Relaxed crystal structures

AgPbF3 (R3c), relaxed in r2SCAN:
{"group": "R3c", "cell": {"a": 6.449, "c": 13.258}, "sites": [["Ag", "6a", 0, 0, 0], ["Pb", "6a", 0, 0, 0.2652], ["F", "18b", 0.014, 0.2695, 0.1421]]}

NaIO3 (R3c), relaxed in r2SCAN:
{"group": "R3c", "cell": {"a": 5.702, "c": 16.623}, "sites": [["Na", "6a", 0, 0, 0.29], ["I", "6a", 0, 0, 0.0095], ["O", "18b", 0.0266, 0.2982, 0.0583]]}

KSnF3 (R3c), relaxed in PBEsol:
{"group": "R3c", "cell": {"a": 6.757, "c": 14.596}, "sites": [["K", "6a", 0, 0, 0.285], ["Sn", "6a", 0, 0, 0.0263], ["F", "18b", 0.0942, 0.4242, 0.1022]]}

KSnCl3 (R3c), relaxed in PBEsol:
{"group": "R3c", "cell": {"a": 7.712, "c": 18.472}, "sites": [["K", "6a", 0, 0, 0.29], ["Sn", "6a", 0, 0, 0.0071], ["Cl", "18b", 0.0804, 0.3771, 0.0865]]}

KSnCl3 (R3c), relaxed in r2SCAN:
{"group": "R3c", "cell": {"a": 8.026, "c": 18.022}, "sites": [["K", "6a", 0, 0, 0.29], ["Sn", "6a", 0, 0, 0.0116], ["Cl", "18b", 0.0815, 0.4001, 0.0933]]}

NaSnCl3 (R3c), relaxed in PBEsol:
{"group": "R3c", "cell": {"a": 7.242, "c": 18.604}, "sites": [["Na", "6a", 0, 0, 0.3], ["Sn", "6a", 0, 0, -0.0021], ["Cl", "18b", 0.0403, 0.3905, 0.0733]]}

RbGeCl3 (R3c), relaxed in r2SCAN:
{"group": "R3c", "cell": {"a": 7.97, "c": 17.057}, "sites": [["Rb", "6a", 0, 0, 0.28], ["Ge", "6a", 0, 0, 0.027], ["Cl", "18b", 0.1165, 0.3926, 0.1194]]}
